Relaxed structures from a DFT study of an adlayer of C6H6 on Al-terminated γ-TiAl(110)

They can include metastable forms and reference structures, such as a clean host or a free molecule. Learned potentials proposed many of the starting structures, and made any amorphous part.

A slab (Al48C6H6Ti36), relaxed in rev-vdW-DF2 with the first 48 atoms held:
96
Lattice="12.1905 0 0 -4.0635 11.2331 0 0 0 27.5" pbc="T T F"
Al 0 1.404 6
Al 4.064 1.404 6
Al 8.127 1.404 6
Al 0 4.212 6
Al 4.064 4.212 6
Al 8.127 4.212 6
Al 0 7.021 6
Al 4.064 7.021 6
Al 8.127 7.021 6
Al 0 9.829 6
Al 4.064 9.829 6
Al 8.127 9.829 6
Ti 2.032 0 7.404
Ti 6.095 0 7.404
Ti 10.159 0 7.404
Ti 2.032 2.808 7.404
Ti 6.095 2.808 7.404
Ti 10.159 2.808 7.404
Ti -2.032 5.617 7.404
Ti 2.032 5.617 7.404
Ti 6.095 5.617 7.404
Ti -2.032 8.425 7.404
Ti 2.032 8.425 7.404
Ti 6.095 8.425 7.404
Al 0 1.404 8.808
Al 4.064 1.404 8.808
Al 8.127 1.404 8.808
Al 0 4.212 8.808
Al 4.064 4.212 8.808
Al 8.127 4.212 8.808
Al 0 7.021 8.808
Al 4.064 7.021 8.808
Al 8.127 7.021 8.808
Al 0 9.829 8.808
Al 4.064 9.829 8.808
Al 8.127 9.829 8.808
Ti 2.032 0 10.212
Ti 6.095 0 10.212
Ti 10.159 0 10.212
Ti 2.032 2.808 10.212
Ti 6.095 2.808 10.212
Ti 10.159 2.808 10.212
Ti -2.032 5.617 10.212
Ti 2.032 5.617 10.212
Ti 6.095 5.617 10.212
Ti -2.032 8.425 10.212
Ti 2.032 8.425 10.212
Ti 6.095 8.425 10.212
Al 0 1.406 11.637
Al 4.064 1.405 11.637
Al 8.126 1.401 11.635
Al -0.002 4.214 11.638
Al 4.066 4.214 11.638
Al 8.127 4.21 11.631
Al -0.002 7.019 11.638
Al 4.066 7.019 11.638
Al 8.127 7.023 11.631
Al -0.001 9.828 11.637
Al 4.063 9.827 11.637
Al 8.128 9.832 11.635
Ti 2.034 0.004 13.049
Ti 10.159 0 13.048
Ti 6.102 2.807 13.046
Ti 10.151 2.807 13.046
Ti 6.114 5.617 13.046
Ti 10.14 5.617 13.046
Ti -2.038 8.427 13.046
Ti 6.103 8.426 13.046
Ti 2.029 11.229 13.049
Ti 2.033 2.813 13.052
Ti 2.032 5.617 13.053
Ti 2.031 8.42 13.052
Al -0.002 1.409 14.368
Al 4.067 1.407 14.369
Al 8.125 1.399 14.364
Al -0.011 4.215 14.366
Al 4.075 4.216 14.367
Al 8.127 4.208 14.385
Al -0.011 7.018 14.367
Al 4.075 7.019 14.367
Al 8.128 7.026 14.385
Al -0.004 9.826 14.369
Al 4.066 9.824 14.368
Al 8.129 9.834 14.363
H 6.484 3.768 17.542
C 8.582 4.295 17.549
H -1.607 5.109 17.544
H 5.71 6.134 17.547
C 9.082 6.661 17.546
C 7.712 6.948 17.546
H -2.381 7.475 17.532
H 7.371 7.986 17.546
H 8.923 3.258 17.551
C 7.212 4.582 17.551
C 9.516 5.335 17.555
C 6.778 5.909 17.557

A slab (Al48C6H6Ti36), relaxed in rev-vdW-DF2 with the first 48 atoms held:
96
Lattice="12.1905 0 0 -4.0635 11.2331 0 0 0 27.5" pbc="T T F"
Al 0 1.404 6
Al 4.064 1.404 6
Al 8.127 1.404 6
Al 0 4.212 6
Al 4.064 4.212 6
Al 8.127 4.212 6
Al 0 7.021 6
Al 4.064 7.021 6
Al 8.127 7.021 6
Al 0 9.829 6
Al 4.064 9.829 6
Al 8.127 9.829 6
Ti 2.032 0 7.404
Ti 6.095 0 7.404
Ti 10.159 0 7.404
Ti 2.032 2.808 7.404
Ti 6.095 2.808 7.404
Ti 10.159 2.808 7.404
Ti -2.032 5.617 7.404
Ti 2.032 5.617 7.404
Ti 6.095 5.617 7.404
Ti -2.032 8.425 7.404
Ti 2.032 8.425 7.404
Ti 6.095 8.425 7.404
Al 0 1.404 8.808
Al 4.064 1.404 8.808
Al 8.127 1.404 8.808
Al 0 4.212 8.808
Al 4.064 4.212 8.808
Al 8.127 4.212 8.808
Al 0 7.021 8.808
Al 4.064 7.021 8.808
Al 8.127 7.021 8.808
Al 0 9.829 8.808
Al 4.064 9.829 8.808
Al 8.127 9.829 8.808
Ti 2.032 0 10.212
Ti 6.095 0 10.212
Ti 10.159 0 10.212
Ti 2.032 2.808 10.212
Ti 6.095 2.808 10.212
Ti 10.159 2.808 10.212
Ti -2.032 5.617 10.212
Ti 2.032 5.617 10.212
Ti 6.095 5.617 10.212
Ti -2.032 8.425 10.212
Ti 2.032 8.425 10.212
Ti 6.095 8.425 10.212
Al 0 1.407 11.631
Al 4.062 1.403 11.638
Al 8.129 1.403 11.638
Al 0.001 4.215 11.636
Al 4.063 4.212 11.637
Al 8.127 4.21 11.637
Al 0 7.023 11.637
Al 4.064 7.022 11.637
Al 8.126 7.018 11.636
Al -0.002 9.83 11.638
Al 4.066 9.83 11.638
Al 8.127 9.826 11.631
Ti 2.013 0 13.047
Ti 10.177 0 13.046
Ti 2.026 2.81 13.045
Ti 10.167 2.809 13.047
Ti -2.031 5.616 13.048
Ti 2.034 5.621 13.049
Ti 6.093 5.612 13.049
Ti -2.039 8.423 13.046
Ti 6.102 8.423 13.047
Ti 6.096 0 13.053
Ti 6.094 2.804 13.052
Ti 2.033 8.43 13.052
Al 0.002 1.408 14.385
Al 4.052 1.401 14.366
Al 8.138 1.402 14.368
Al 0.002 4.217 14.364
Al 4.06 4.209 14.369
Al 8.13 4.207 14.368
Al -0.002 7.025 14.368
Al 4.067 7.024 14.37
Al 8.127 7.016 14.364
Al -0.011 9.831 14.366
Al 4.075 9.832 14.368
Al 8.128 9.824 14.386
C 11.521 1.171 17.544
H 10.925 2.086 17.533
H 1.223 2.221 17.547
H 7.098 9.015 17.543
H -2.604 9.152 17.549
C 7.591 9.989 17.547
H 5.737 11.098 17.533
C 1.494 0.078 17.566
H 2.584 0.139 17.563
C 0.73 1.247 17.552
C -3.201 10.066 17.556
C 6.827 11.159 17.55

A slab (Al48C6H6Ti36), relaxed in rev-vdW-DF2 with the first 48 atoms held:
96
Lattice="12.1905 0 0 -4.0635 11.2331 0 0 0 27.5" pbc="T T F"
Al 0 1.404 6
Al 4.064 1.404 6
Al 8.127 1.404 6
Al 0 4.212 6
Al 4.064 4.212 6
Al 8.127 4.212 6
Al 0 7.021 6
Al 4.064 7.021 6
Al 8.127 7.021 6
Al 0 9.829 6
Al 4.064 9.829 6
Al 8.127 9.829 6
Ti 2.032 0 7.404
Ti 6.095 0 7.404
Ti 10.159 0 7.404
Ti 2.032 2.808 7.404
Ti 6.095 2.808 7.404
Ti 10.159 2.808 7.404
Ti -2.032 5.617 7.404
Ti 2.032 5.617 7.404
Ti 6.095 5.617 7.404
Ti -2.032 8.425 7.404
Ti 2.032 8.425 7.404
Ti 6.095 8.425 7.404
Al 0 1.404 8.808
Al 4.064 1.404 8.808
Al 8.127 1.404 8.808
Al 0 4.212 8.808
Al 4.064 4.212 8.808
Al 8.127 4.212 8.808
Al 0 7.021 8.808
Al 4.064 7.021 8.808
Al 8.127 7.021 8.808
Al 0 9.829 8.808
Al 4.064 9.829 8.808
Al 8.127 9.829 8.808
Ti 2.032 0 10.212
Ti 6.095 0 10.212
Ti 10.159 0 10.212
Ti 2.032 2.808 10.212
Ti 6.095 2.808 10.212
Ti 10.159 2.808 10.212
Ti -2.032 5.617 10.212
Ti 2.032 5.617 10.212
Ti 6.095 5.617 10.212
Ti -2.032 8.425 10.212
Ti 2.032 8.425 10.212
Ti 6.095 8.425 10.212
Al 0 1.402 11.632
Al 4.062 1.405 11.638
Al 8.129 1.406 11.638
Al 0 4.215 11.632
Al 4.061 4.211 11.638
Al 8.129 4.211 11.638
Al 0.001 7.024 11.635
Al 4.063 7.02 11.637
Al 8.127 7.019 11.637
Al 0 9.831 11.637
Al 4.064 9.83 11.637
Al 8.126 9.826 11.635
Ti 2.024 -0.001 13.047
Ti 2.013 2.808 13.047
Ti 10.177 2.808 13.047
Ti -2.024 5.618 13.046
Ti 2.025 5.618 13.046
Ti -2.032 8.425 13.048
Ti 2.034 8.429 13.05
Ti 6.093 8.421 13.049
Ti 6.102 11.232 13.046
Ti 6.096 0.005 13.052
Ti 6.095 2.808 13.053
Ti 6.094 5.612 13.052
Al -0.001 1.4 14.386
Al 4.053 1.407 14.368
Al 8.138 1.407 14.367
Al 0 4.217 14.386
Al 4.052 4.21 14.367
Al 8.138 4.21 14.367
Al 0.001 7.026 14.364
Al 4.06 7.018 14.37
Al 8.13 7.016 14.368
Al -0.002 9.834 14.368
Al 4.067 9.832 14.37
Al 8.126 9.825 14.364
H 11.555 0.403 17.567
H 1.764 1.073 17.552
C -0.364 1.461 17.565
C 0.984 1.838 17.566
H 9.775 2.14 17.563
C 10.826 2.437 17.573
C 1.33 3.189 17.572
H 2.38 3.486 17.561
C -1.02 3.789 17.568
C 0.329 4.165 17.566
H 10.392 4.553 17.556
H 0.6 5.223 17.57

A slab (Al48C6H6Ti36), relaxed in rev-vdW-DF2 with the first 48 atoms held:
96
Lattice="12.1905 0 0 -4.0635 11.2331 0 0 0 27.5" pbc="T T F"
Al 0 1.404 6
Al 4.064 1.404 6
Al 8.127 1.404 6
Al 0 4.212 6
Al 4.064 4.212 6
Al 8.127 4.212 6
Al 0 7.021 6
Al 4.064 7.021 6
Al 8.127 7.021 6
Al 0 9.829 6
Al 4.064 9.829 6
Al 8.127 9.829 6
Ti 2.032 0 7.404
Ti 6.095 0 7.404
Ti 10.159 0 7.404
Ti 2.032 2.808 7.404
Ti 6.095 2.808 7.404
Ti 10.159 2.808 7.404
Ti -2.032 5.617 7.404
Ti 2.032 5.617 7.404
Ti 6.095 5.617 7.404
Ti -2.032 8.425 7.404
Ti 2.032 8.425 7.404
Ti 6.095 8.425 7.404
Al 0 1.404 8.808
Al 4.064 1.404 8.808
Al 8.127 1.404 8.808
Al 0 4.212 8.808
Al 4.064 4.212 8.808
Al 8.127 4.212 8.808
Al 0 7.021 8.808
Al 4.064 7.021 8.808
Al 8.127 7.021 8.808
Al 0 9.829 8.808
Al 4.064 9.829 8.808
Al 8.127 9.829 8.808
Ti 2.032 0 10.212
Ti 6.095 0 10.212
Ti 10.159 0 10.212
Ti 2.032 2.808 10.212
Ti 6.095 2.808 10.212
Ti 10.159 2.808 10.212
Ti -2.032 5.617 10.212
Ti 2.032 5.617 10.212
Ti 6.095 5.617 10.212
Ti -2.032 8.425 10.212
Ti 2.032 8.425 10.212
Ti 6.095 8.425 10.212
Al 0 1.402 11.631
Al 4.062 1.405 11.638
Al 8.129 1.405 11.638
Al 0 4.215 11.631
Al 4.061 4.211 11.638
Al 8.129 4.211 11.638
Al 0.001 7.024 11.636
Al 4.063 7.02 11.637
Al 8.127 7.019 11.637
Al 0 9.831 11.637
Al 4.064 9.83 11.637
Al 8.126 9.826 11.636
Ti 2.013 2.808 13.046
Ti 10.178 2.808 13.047
Ti -2.024 5.618 13.046
Ti 2.025 5.618 13.046
Ti -2.032 8.425 13.048
Ti 2.034 8.429 13.049
Ti 6.093 8.421 13.049
Ti -2.04 11.232 13.046
Ti 6.102 11.232 13.046
Ti 6.096 0.005 13.052
Ti 6.095 2.808 13.053
Ti 6.094 5.612 13.052
Al -0.001 1.4 14.386
Al 4.052 1.406 14.367
Al 8.138 1.407 14.367
Al 0 4.217 14.386
Al 4.052 4.209 14.368
Al 8.138 4.21 14.366
Al 0.002 7.026 14.364
Al 4.06 7.017 14.369
Al 8.13 7.016 14.368
Al -0.002 9.834 14.368
Al 4.067 9.832 14.369
Al 8.125 9.824 14.364
H 10.56 0.91 17.548
H 2.429 2.368 17.548
H 1.586 4.711 17.541
H 0.822 0.469 17.555
C 0.452 1.497 17.555
C 11.264 1.744 17.558
C 1.355 2.563 17.561
C 10.792 3.057 17.566
H 9.717 3.252 17.557
C 0.882 3.876 17.553
C -0.496 4.124 17.555
H -0.867 5.151 17.555

A slab (Al48C6H6Ti36), relaxed in rev-vdW-DF2 with the first 48 atoms held:
96
Lattice="12.1905 0 0 -4.0635 11.2331 0 0 0 27.5" pbc="T T F"
Al 0 1.404 6
Al 4.064 1.404 6
Al 8.127 1.404 6
Al 0 4.212 6
Al 4.064 4.212 6
Al 8.127 4.212 6
Al 0 7.021 6
Al 4.064 7.021 6
Al 8.127 7.021 6
Al 0 9.829 6
Al 4.064 9.829 6
Al 8.127 9.829 6
Ti 2.032 0 7.404
Ti 6.095 0 7.404
Ti 10.159 0 7.404
Ti 2.032 2.808 7.404
Ti 6.095 2.808 7.404
Ti 10.159 2.808 7.404
Ti -2.032 5.617 7.404
Ti 2.032 5.617 7.404
Ti 6.095 5.617 7.404
Ti -2.032 8.425 7.404
Ti 2.032 8.425 7.404
Ti 6.095 8.425 7.404
Al 0 1.404 8.808
Al 4.064 1.404 8.808
Al 8.127 1.404 8.808
Al 0 4.212 8.808
Al 4.064 4.212 8.808
Al 8.127 4.212 8.808
Al 0 7.021 8.808
Al 4.064 7.021 8.808
Al 8.127 7.021 8.808
Al 0 9.829 8.808
Al 4.064 9.829 8.808
Al 8.127 9.829 8.808
Ti 2.032 0 10.212
Ti 6.095 0 10.212
Ti 10.159 0 10.212
Ti 2.032 2.808 10.212
Ti 6.095 2.808 10.212
Ti 10.159 2.808 10.212
Ti -2.032 5.617 10.212
Ti 2.032 5.617 10.212
Ti 6.095 5.617 10.212
Ti -2.032 8.425 10.212
Ti 2.032 8.425 10.212
Ti 6.095 8.425 10.212
Al 0 1.407 11.631
Al 4.061 1.403 11.638
Al 8.129 1.403 11.638
Al 0.001 4.215 11.636
Al 4.063 4.212 11.637
Al 8.127 4.21 11.637
Al 0 7.023 11.637
Al 4.064 7.022 11.637
Al 8.126 7.018 11.636
Al -0.002 9.83 11.638
Al 4.066 9.83 11.638
Al 8.127 9.826 11.631
Ti 2.013 0 13.046
Ti 10.178 0 13.046
Ti 2.025 2.81 13.046
Ti 10.167 2.81 13.046
Ti -2.032 5.617 13.048
Ti 2.034 5.621 13.049
Ti 6.093 5.612 13.049
Ti -2.039 8.424 13.046
Ti 6.102 8.423 13.046
Ti 6.095 0 13.053
Ti 6.094 2.804 13.052
Ti 2.033 8.43 13.052
Al 0.001 1.409 14.385
Al 4.052 1.401 14.367
Al 8.138 1.402 14.367
Al 0.002 4.217 14.364
Al 4.06 4.209 14.369
Al 8.13 4.208 14.368
Al -0.002 7.026 14.368
Al 4.067 7.024 14.369
Al 8.125 7.016 14.364
Al -0.011 9.831 14.366
Al 4.075 9.832 14.367
Al 8.127 9.824 14.385
H 9.734 0.334 17.537
C 0.868 1.105 17.547
C 11.671 1.292 17.543
H 1.535 1.969 17.537
H 11.256 2.302 17.54
H -3.106 8.932 17.547
H 6.615 9.264 17.534
C -3.521 9.942 17.548
C 7.282 10.129 17.545
H -1.584 10.899 17.55
C 10.816 0.187 17.551
C -2.666 11.046 17.557

A slab (Al48C12H12Ti36), relaxed in rev-vdW-DF2 with the first 48 atoms held:
108
Lattice="12.1905 0 0 -4.0635 11.2331 0 0 0 27.5" pbc="T T F"
Al 0 1.404 6
Al 4.064 1.404 6
Al 8.127 1.404 6
Al 0 4.212 6
Al 4.064 4.212 6
Al 8.127 4.212 6
Al 0 7.021 6
Al 4.064 7.021 6
Al 8.127 7.021 6
Al 0 9.829 6
Al 4.064 9.829 6
Al 8.127 9.829 6
Ti 2.032 0 7.404
Ti 6.095 0 7.404
Ti 10.159 0 7.404
Ti 2.032 2.808 7.404
Ti 6.095 2.808 7.404
Ti 10.159 2.808 7.404
Ti -2.032 5.617 7.404
Ti 2.032 5.617 7.404
Ti 6.095 5.617 7.404
Ti -2.032 8.425 7.404
Ti 2.032 8.425 7.404
Ti 6.095 8.425 7.404
Al 0 1.404 8.808
Al 4.064 1.404 8.808
Al 8.127 1.404 8.808
Al 0 4.212 8.808
Al 4.064 4.212 8.808
Al 8.127 4.212 8.808
Al 0 7.021 8.808
Al 4.064 7.021 8.808
Al 8.127 7.021 8.808
Al 0 9.829 8.808
Al 4.064 9.829 8.808
Al 8.127 9.829 8.808
Ti 2.032 0 10.212
Ti 6.095 0 10.212
Ti 10.159 0 10.212
Ti 2.032 2.808 10.212
Ti 6.095 2.808 10.212
Ti 10.159 2.808 10.212
Ti -2.032 5.617 10.212
Ti 2.032 5.617 10.212
Ti 6.095 5.617 10.212
Ti -2.032 8.425 10.212
Ti 2.032 8.425 10.212
Ti 6.095 8.425 10.212
Al 0.002 1.405 11.639
Al 4.064 1.407 11.632
Al 8.125 1.4 11.638
Al -0.002 4.211 11.639
Al 4.066 4.216 11.638
Al 8.126 4.21 11.632
Al -0.002 7.017 11.638
Al 4.065 7.022 11.639
Al 8.128 7.024 11.632
Al -0.001 9.826 11.632
Al 4.062 9.828 11.639
Al 8.129 9.833 11.637
Ti 2.05 0.004 13.047
Ti 2.041 2.814 13.05
Ti 6.095 2.808 13.043
Ti 6.113 5.621 13.047
Ti 10.141 5.612 13.047
Ti -2.032 8.425 13.043
Ti 2.023 8.419 13.05
Ti 6.104 8.43 13.049
Ti 2.013 11.229 13.046
Ti 10.159 0 13.052
Ti 10.15 2.803 13.05
Ti 2.032 5.616 13.053
Al 0.008 1.407 14.368
Al 4.068 1.41 14.381
Al 8.114 1.397 14.364
Al -0.008 4.21 14.369
Al 4.076 4.219 14.364
Al 8.122 4.206 14.381
Al -0.013 7.014 14.365
Al 4.071 7.023 14.368
Al 8.131 7.027 14.381
Al -0.005 9.822 14.381
Al 4.055 9.826 14.368
Al 8.139 9.836 14.364
C 2.675 0.189 17.61
H 1.594 0.342 17.594
C 4.923 1.09 17.604
C 3.537 1.288 17.604
H 5.596 1.95 17.591
H 3.128 2.3 17.598
H 7.894 3.142 17.637
C 7.971 4.232 17.633
H 10.132 4.223 17.614
H 5.829 4.543 17.626
C 9.231 4.839 17.632
C 6.814 5.017 17.639
C 9.333 6.23 17.632
C 6.915 6.407 17.634
H -1.874 6.704 17.615
H 6.014 7.024 17.618
C 8.175 7.015 17.629
H 8.252 8.104 17.63
H 0.929 8.918 17.59
H -1.539 9.268 17.584
C 0.52 9.93 17.599
C -0.866 10.128 17.601
H 2.463 10.875 17.593
C 1.382 11.029 17.609

A slab (Al48C12H12Ti36), relaxed in rev-vdW-DF2 with the first 48 atoms held:
108
Lattice="12.1905 0 0 -4.0635 11.2331 0 0 0 27.5" pbc="T T F"
Al 0 1.404 6
Al 4.064 1.404 6
Al 8.127 1.404 6
Al 0 4.212 6
Al 4.064 4.212 6
Al 8.127 4.212 6
Al 0 7.021 6
Al 4.064 7.021 6
Al 8.127 7.021 6
Al 0 9.829 6
Al 4.064 9.829 6
Al 8.127 9.829 6
Ti 2.032 0 7.404
Ti 6.095 0 7.404
Ti 10.159 0 7.404
Ti 2.032 2.808 7.404
Ti 6.095 2.808 7.404
Ti 10.159 2.808 7.404
Ti -2.032 5.617 7.404
Ti 2.032 5.617 7.404
Ti 6.095 5.617 7.404
Ti -2.032 8.425 7.404
Ti 2.032 8.425 7.404
Ti 6.095 8.425 7.404
Al 0 1.404 8.808
Al 4.064 1.404 8.808
Al 8.127 1.404 8.808
Al 0 4.212 8.808
Al 4.064 4.212 8.808
Al 8.127 4.212 8.808
Al 0 7.021 8.808
Al 4.064 7.021 8.808
Al 8.127 7.021 8.808
Al 0 9.829 8.808
Al 4.064 9.829 8.808
Al 8.127 9.829 8.808
Ti 2.032 0 10.212
Ti 6.095 0 10.212
Ti 10.159 0 10.212
Ti 2.032 2.808 10.212
Ti 6.095 2.808 10.212
Ti 10.159 2.808 10.212
Ti -2.032 5.617 10.212
Ti 2.032 5.617 10.212
Ti 6.095 5.617 10.212
Ti -2.032 8.425 10.212
Ti 2.032 8.425 10.212
Ti 6.095 8.425 10.212
Al 0.001 1.407 11.632
Al 4.061 1.4 11.638
Al 8.129 1.405 11.639
Al 0.002 4.216 11.638
Al 4.063 4.21 11.632
Al 8.126 4.211 11.639
Al 0.002 7.022 11.639
Al 4.064 7.024 11.632
Al 8.125 7.017 11.638
Al -0.001 9.828 11.639
Al 4.066 9.833 11.638
Al 8.126 9.826 11.632
Ti 10.177 0.004 13.047
Ti 2.032 2.808 13.043
Ti 6.086 2.803 13.05
Ti 2.05 5.621 13.047
Ti 6.077 5.612 13.047
Ti -2.04 8.419 13.05
Ti 6.095 8.425 13.043
Ti -2.05 11.229 13.047
Ti 6.096 0 13.053
Ti 10.168 2.813 13.05
Ti -2.031 5.616 13.053
Ti 2.041 8.43 13.05
Al 0.005 1.41 14.381
Al 4.052 1.397 14.364
Al 8.135 1.406 14.369
Al 0.012 4.218 14.365
Al 4.059 4.206 14.381
Al 8.119 4.21 14.368
Al 0.008 7.023 14.369
Al 4.069 7.027 14.381
Al 8.115 7.014 14.364
Al -0.008 9.826 14.368
Al 4.076 9.835 14.365
Al 8.123 9.822 14.381
C 1.401 0.235 17.619
H 2.476 0.423 17.605
C 11.313 1.063 17.613
C 0.502 1.304 17.613
H 10.613 1.9 17.597
H 0.873 2.331 17.61
H 3.281 3.261 17.606
H 5.724 3.734 17.596
C 3.635 4.294 17.611
C 5.01 4.559 17.613
H 1.645 5.142 17.6
C 2.717 5.348 17.617
C 5.464 5.879 17.621
H 6.537 6.085 17.608
C 3.172 6.668 17.612
C 4.547 6.932 17.613
H 2.458 7.493 17.594
H 4.901 7.966 17.61
H 7.3 8.888 17.605
H -2.439 9.319 17.593
C 7.672 9.916 17.61
C -3.14 10.157 17.611
H 5.697 10.796 17.602
C 6.772 10.985 17.618

A slab (Al48C12H12Ti36), relaxed in rev-vdW-DF2 with the first 48 atoms held:
108
Lattice="12.1905 0 0 -4.0635 11.2331 0 0 0 27.5" pbc="T T F"
Al 0 1.404 6
Al 4.064 1.404 6
Al 8.127 1.404 6
Al 0 4.212 6
Al 4.064 4.212 6
Al 8.127 4.212 6
Al 0 7.021 6
Al 4.064 7.021 6
Al 8.127 7.021 6
Al 0 9.829 6
Al 4.064 9.829 6
Al 8.127 9.829 6
Ti 2.032 0 7.404
Ti 6.095 0 7.404
Ti 10.159 0 7.404
Ti 2.032 2.808 7.404
Ti 6.095 2.808 7.404
Ti 10.159 2.808 7.404
Ti -2.032 5.617 7.404
Ti 2.032 5.617 7.404
Ti 6.095 5.617 7.404
Ti -2.032 8.425 7.404
Ti 2.032 8.425 7.404
Ti 6.095 8.425 7.404
Al 0 1.404 8.808
Al 4.064 1.404 8.808
Al 8.127 1.404 8.808
Al 0 4.212 8.808
Al 4.064 4.212 8.808
Al 8.127 4.212 8.808
Al 0 7.021 8.808
Al 4.064 7.021 8.808
Al 8.127 7.021 8.808
Al 0 9.829 8.808
Al 4.064 9.829 8.808
Al 8.127 9.829 8.808
Ti 2.032 0 10.212
Ti 6.095 0 10.212
Ti 10.159 0 10.212
Ti 2.032 2.808 10.212
Ti 6.095 2.808 10.212
Ti 10.159 2.808 10.212
Ti -2.032 5.617 10.212
Ti 2.032 5.617 10.212
Ti 6.095 5.617 10.212
Ti -2.032 8.425 10.212
Ti 2.032 8.425 10.212
Ti 6.095 8.425 10.212
Al -0.001 1.401 11.632
Al 4.062 1.403 11.639
Al 8.129 1.408 11.637
Al 0.001 4.215 11.632
Al 4.061 4.208 11.638
Al 8.129 4.213 11.639
Al 0.002 7.024 11.637
Al 4.063 7.018 11.632
Al 8.125 7.019 11.639
Al 0.002 9.83 11.639
Al 4.064 9.832 11.632
Al 8.125 9.825 11.637
Ti 6.104 0.005 13.05
Ti 10.159 -0.001 13.043
Ti 2.014 2.804 13.047
Ti 10.177 2.812 13.047
Ti -2.023 5.622 13.049
Ti 2.032 5.616 13.043
Ti 6.086 5.611 13.05
Ti 2.05 8.428 13.047
Ti 6.077 8.42 13.047
Ti -2.041 11.228 13.05
Ti 6.095 2.808 13.052
Ti -2.032 8.425 13.052
Al -0.005 1.397 14.381
Al 4.056 1.401 14.368
Al 8.139 1.41 14.364
Al 0.004 4.219 14.381
Al 4.051 4.205 14.364
Al 8.135 4.215 14.368
Al 0.012 7.027 14.364
Al 4.059 7.014 14.381
Al 8.119 7.018 14.368
Al 0.008 9.831 14.368
Al 4.068 9.835 14.381
Al 8.115 9.822 14.364
H 11.389 0.44 17.593
H 1.634 0.945 17.584
C -0.462 1.478 17.602
C 0.908 1.761 17.604
H 9.727 2.299 17.597
C 10.797 2.52 17.613
C 1.346 3.086 17.618
H 2.415 3.307 17.604
C -0.956 3.844 17.614
C 0.414 4.127 17.616
H -1.682 4.66 17.6
H 0.754 5.165 17.618
H 3.128 6.103 17.575
H 5.591 6.457 17.569
C 3.532 7.118 17.589
C 4.917 7.316 17.591
H 1.586 8.06 17.587
C 2.666 8.214 17.604
C 5.435 8.612 17.609
H 6.516 8.766 17.595
C 3.184 9.51 17.608
C 4.569 9.708 17.61
H 2.511 10.369 17.598
H 4.973 10.722 17.612

A slab (Al48C12H12Ti36), relaxed in rev-vdW-DF2 with the first 48 atoms held:
108
Lattice="12.1905 0 0 -4.0635 11.2331 0 0 0 27.5" pbc="T T F"
Al 0 1.404 6
Al 4.064 1.404 6
Al 8.127 1.404 6
Al 0 4.212 6
Al 4.064 4.212 6
Al 8.127 4.212 6
Al 0 7.021 6
Al 4.064 7.021 6
Al 8.127 7.021 6
Al 0 9.829 6
Al 4.064 9.829 6
Al 8.127 9.829 6
Ti 2.032 0 7.404
Ti 6.095 0 7.404
Ti 10.159 0 7.404
Ti 2.032 2.808 7.404
Ti 6.095 2.808 7.404
Ti 10.159 2.808 7.404
Ti -2.032 5.617 7.404
Ti 2.032 5.617 7.404
Ti 6.095 5.617 7.404
Ti -2.032 8.425 7.404
Ti 2.032 8.425 7.404
Ti 6.095 8.425 7.404
Al 0 1.404 8.808
Al 4.064 1.404 8.808
Al 8.127 1.404 8.808
Al 0 4.212 8.808
Al 4.064 4.212 8.808
Al 8.127 4.212 8.808
Al 0 7.021 8.808
Al 4.064 7.021 8.808
Al 8.127 7.021 8.808
Al 0 9.829 8.808
Al 4.064 9.829 8.808
Al 8.127 9.829 8.808
Ti 2.032 0 10.212
Ti 6.095 0 10.212
Ti 10.159 0 10.212
Ti 2.032 2.808 10.212
Ti 6.095 2.808 10.212
Ti 10.159 2.808 10.212
Ti -2.032 5.617 10.212
Ti 2.032 5.617 10.212
Ti 6.095 5.617 10.212
Ti -2.032 8.425 10.212
Ti 2.032 8.425 10.212
Ti 6.095 8.425 10.212
Al -0.001 1.401 11.632
Al 4.062 1.403 11.639
Al 8.129 1.408 11.638
Al 0.001 4.215 11.632
Al 4.061 4.208 11.638
Al 8.129 4.214 11.639
Al 0.002 7.025 11.637
Al 4.063 7.018 11.632
Al 8.125 7.019 11.639
Al 0.002 9.83 11.639
Al 4.064 9.832 11.632
Al 8.125 9.825 11.637
Ti 6.104 0.006 13.05
Ti 10.159 0 13.043
Ti 2.014 2.804 13.046
Ti 10.177 2.813 13.046
Ti -2.023 5.622 13.049
Ti 2.032 5.617 13.043
Ti 6.086 5.611 13.05
Ti 2.05 8.429 13.046
Ti 6.077 8.421 13.046
Ti -2.041 11.228 13.05
Ti 6.095 2.808 13.053
Ti -2.032 8.425 13.052
Al -0.005 1.398 14.381
Al 4.056 1.402 14.368
Al 8.14 1.411 14.364
Al 0.004 4.219 14.381
Al 4.051 4.206 14.365
Al 8.135 4.215 14.368
Al 0.012 7.027 14.364
Al 4.059 7.014 14.381
Al 8.119 7.018 14.368
Al 0.008 9.832 14.368
Al 4.068 9.836 14.381
Al 8.114 9.822 14.364
H 11.941 0.326 17.622
C -0.152 1.414 17.621
H 2.01 1.364 17.601
H 9.904 1.766 17.615
C 1.12 1.997 17.621
C 10.897 2.221 17.628
C 1.248 3.386 17.625
C -1.166 3.61 17.627
H 2.241 3.841 17.609
C 0.106 4.193 17.624
H 10.136 4.242 17.612
H 0.204 5.281 17.627
H 5.096 6.163 17.58
H 2.615 6.393 17.577
C 4.639 7.154 17.591
C 3.245 7.285 17.592
H 6.533 8.193 17.583
C 5.446 8.294 17.599
C 2.66 8.552 17.6
H 1.573 8.653 17.584
C 4.861 9.561 17.593
C 3.467 9.691 17.593
H 5.491 10.453 17.58
H 3.01 10.683 17.583
